Relaxed structures from a DFT study of these cases:
- Al in place of one Si atom in the top plane of the Si-terminated C54-TiSi2(111) surface; axes a < b < c
- Al in place of one Si atom 0.6 Å below the Si-terminated C54-TiSi2(111) surface; axes a < b < c
- Al in place of one Si atom 3.1 Å below the Si-terminated C54-TiSi2(111) surface; axes a < b < c
- Al in place of one Si atom 4.4 Å below the Si-terminated C54-TiSi2(111) surface; axes a < b < c

They can include metastable forms, forms that only their symmetry keeps from distorting, and reference structures, such as a clean host or a free molecule. Many lattices were held, and may come from another functional. Learned potentials proposed many of the starting structures, and made any amorphous part.

A slab (1 Al, 35 Si and 18 Ti atoms), relaxed in rev-vdW-DF2 with the first 15 atoms held:
54
Lattice="7.6399 0 0 -3.5942 8.9087 0 0 0 24.4" pbc="T T F"
Si 1.923 2.756 5.5
Si -1.822 5.725 5.5
Si 2.073 8.695 5.5
Si 4.988 2.775 6.434
Si 1.243 5.744 6.434
Si -2.502 8.714 6.434
Ti 3.425 0.784 6.756
Ti -0.319 3.754 6.756
Ti 3.576 6.724 6.756
Ti 6.49 0.804 7.689
Ti 2.746 3.773 7.689
Ti -0.999 6.743 7.689
Si 1.183 1.783 8.011
Si 5.079 4.752 8.011
Si 1.334 7.722 8.011
Si 4.256 1.824 8.928
Si 0.511 4.798 8.927
Si 4.41 7.766 8.928
Si -1.108 2.859 9.211
Si 2.788 5.829 9.211
Si -0.955 8.795 9.22
Si 1.947 2.852 10.14
Si -1.807 5.84 10.147
Si 2.096 8.796 10.141
Ti 0.389 0.864 10.502
Ti 4.282 3.832 10.499
Ti 0.539 6.804 10.502
Ti 3.433 0.9 11.429
Ti -0.312 3.878 11.415
Ti 3.586 6.852 11.416
Si 5.777 1.846 11.715
Si 2.036 4.811 11.714
Si -1.708 7.801 11.763
Si 1.237 1.91 12.703
Si 5.129 4.875 12.691
Si 1.386 7.857 12.699
Si 3.513 2.929 12.981
Si -0.244 5.903 12.981
Si 3.661 8.875 12.99
Si -1.051 2.952 13.749
Si 2.837 5.915 13.732
Si -0.898 8.882 13.872
Ti 5.03 0.974 14.338
Ti 1.274 3.952 14.344
Ti -2.483 6.888 14.338
Ti 0.449 1.05 15.131
Ti 4.365 3.974 15.129
Ti 0.653 6.93 15.118
Si 2.778 2.039 15.473
Si -0.969 5.08 15.484
Si 2.944 8.047 15.5
Si 6.488 2.742 16.112
Si 2.77 5.698 16.089
Al -1.049 8.59 16.371

A slab (1 Al, 35 Si and 18 Ti atoms), relaxed in rev-vdW-DF2 with the first 15 atoms held:
54
Lattice="7.6399 0 0 -3.5942 8.9087 0 0 0 24.4" pbc="T T F"
Si 1.923 2.756 5.5
Si -1.822 5.725 5.5
Si 2.073 8.695 5.5
Si 4.988 2.775 6.434
Si 1.243 5.744 6.434
Si -2.502 8.714 6.434
Ti 3.425 0.784 6.756
Ti -0.319 3.754 6.756
Ti 3.576 6.724 6.756
Ti 6.49 0.804 7.689
Ti 2.746 3.773 7.689
Ti -0.999 6.743 7.689
Si 1.183 1.783 8.011
Si 5.079 4.752 8.011
Si 1.334 7.722 8.011
Si 4.26 1.823 8.929
Si 0.513 4.801 8.929
Si 4.408 7.765 8.928
Si -1.107 2.857 9.21
Si 2.79 5.83 9.216
Si -0.956 8.795 9.214
Si 1.941 2.858 10.138
Si -1.8 5.831 10.14
Si 2.094 8.797 10.144
Ti 0.386 0.857 10.505
Ti 4.279 3.835 10.497
Ti 0.542 6.806 10.513
Ti 3.44 0.902 11.419
Ti -0.311 3.881 11.409
Ti 3.583 6.853 11.427
Si 5.781 1.846 11.724
Si 2.035 4.82 11.732
Si -1.71 7.786 11.734
Si 1.234 1.909 12.68
Si 5.12 4.877 12.687
Si 1.389 7.844 12.744
Si 3.506 2.941 12.964
Si -0.236 5.897 12.981
Si 3.661 8.87 13.031
Si -1.05 2.957 13.754
Si 2.844 5.908 13.782
Si -0.902 8.901 13.773
Ti 5.005 1.008 14.308
Ti 1.274 3.907 14.325
Ti -2.437 6.891 14.328
Ti 0.496 1.094 15.121
Ti 4.351 3.97 15.137
Ti 0.548 6.916 15.163
Si 2.801 2.042 15.464
Si -0.972 4.993 15.453
Al 2.941 8.024 15.614
Si 6.408 2.648 16.119
Si 2.627 5.591 16.116
Si -1.113 8.601 16.131

A slab (1 Al, 35 Si and 18 Ti atoms), relaxed in rev-vdW-DF2 with the first 15 atoms held:
54
Lattice="7.6399 0 0 -3.5942 8.9087 0 0 0 24.4" pbc="T T F"
Si 1.923 2.756 5.5
Si -1.822 5.725 5.5
Si 2.073 8.695 5.5
Si 4.988 2.775 6.434
Si 1.243 5.744 6.434
Si -2.502 8.714 6.434
Ti 3.425 0.784 6.756
Ti -0.319 3.754 6.756
Ti 3.576 6.724 6.756
Ti 6.49 0.804 7.689
Ti 2.746 3.773 7.689
Ti -0.999 6.743 7.689
Si 1.183 1.783 8.011
Si 5.079 4.752 8.011
Si 1.334 7.722 8.011
Si 4.256 1.83 8.927
Si 0.509 4.796 8.925
Si 4.409 7.765 8.926
Si -1.105 2.858 9.217
Si 2.784 5.819 9.202
Si -0.952 8.796 9.22
Si 1.952 2.863 10.145
Si -1.804 5.828 10.147
Si 2.112 8.781 10.172
Ti 0.398 0.882 10.485
Ti 4.286 3.838 10.509
Ti 0.53 6.801 10.504
Ti 3.427 0.907 11.43
Ti -0.314 3.88 11.428
Ti 3.57 6.806 11.383
Si 5.767 1.854 11.711
Si 2.027 4.813 11.729
Si -1.753 7.794 11.729
Si 1.257 1.941 12.718
Si 5.145 4.886 12.708
Si 1.356 7.858 12.698
Si 3.518 2.939 13.005
Si -0.236 5.912 13.004
Al 3.681 8.869 13.019
Si 2.862 5.962 13.733
Si -1.009 2.877 13.763
Si -0.954 8.889 13.758
Ti 4.98 0.973 14.397
Ti 1.294 3.97 14.365
Ti -2.442 6.876 14.425
Ti 4.402 4.022 15.138
Ti 0.518 1.082 15.233
Ti 0.645 6.974 15.151
Si 2.817 2.149 15.517
Si -0.916 5.081 15.519
Si 2.983 8.085 15.481
Si 6.49 2.765 16.134
Si 2.792 5.748 16.096
Si -0.925 8.719 16.122

A slab (1 Al, 35 Si and 18 Ti atoms), relaxed in rev-vdW-DF2 with the first 15 atoms held:
54
Lattice="7.6399 0 0 -3.5942 8.9087 0 0 0 24.4" pbc="T T F"
Si 1.923 2.756 5.5
Si -1.822 5.725 5.5
Si 2.073 8.695 5.5
Si 4.988 2.775 6.434
Si 1.243 5.744 6.434
Si -2.502 8.714 6.434
Ti 3.425 0.784 6.756
Ti -0.319 3.754 6.756
Ti 3.576 6.724 6.756
Ti 6.49 0.804 7.689
Ti 2.746 3.773 7.689
Ti -0.999 6.743 7.689
Si 1.183 1.783 8.011
Si 5.079 4.752 8.011
Si 1.334 7.722 8.011
Si 4.251 1.821 8.921
Si 4.398 7.763 8.932
Si 0.518 4.796 8.954
Si -1.106 2.844 9.208
Si -0.964 8.8 9.211
Si 2.792 5.812 9.265
Si 1.943 2.846 10.137
Si -1.809 5.837 10.138
Si 2.098 8.804 10.136
Ti 0.391 0.856 10.514
Ti 4.316 3.811 10.5
Ti 0.513 6.843 10.484
Ti 3.434 0.909 11.425
Ti -0.377 3.86 11.409
Ti 3.615 6.9 11.432
Si 5.775 1.83 11.737
Al 2.02 4.82 11.735
Si -1.695 7.789 11.74
Si 1.236 1.974 12.693
Si 5.11 4.909 12.699
Si 1.401 7.84 12.696
Si 3.527 2.932 13.017
Si -0.2 5.88 12.985
Si 3.677 8.889 13.011
Si -1.056 2.96 13.763
Si 2.872 5.927 13.788
Si -0.893 8.901 13.76
Ti 5.024 0.97 14.369
Ti 1.278 3.937 14.436
Ti -2.45 6.923 14.372
Ti 0.636 6.977 15.148
Ti 0.491 1.035 15.151
Ti 4.381 4.003 15.167
Si 2.809 2.1 15.508
Si -0.943 5.078 15.492
Si 2.955 8.039 15.494
Si 6.519 2.745 16.123
Si 2.761 5.711 16.143
Si -0.981 8.677 16.12
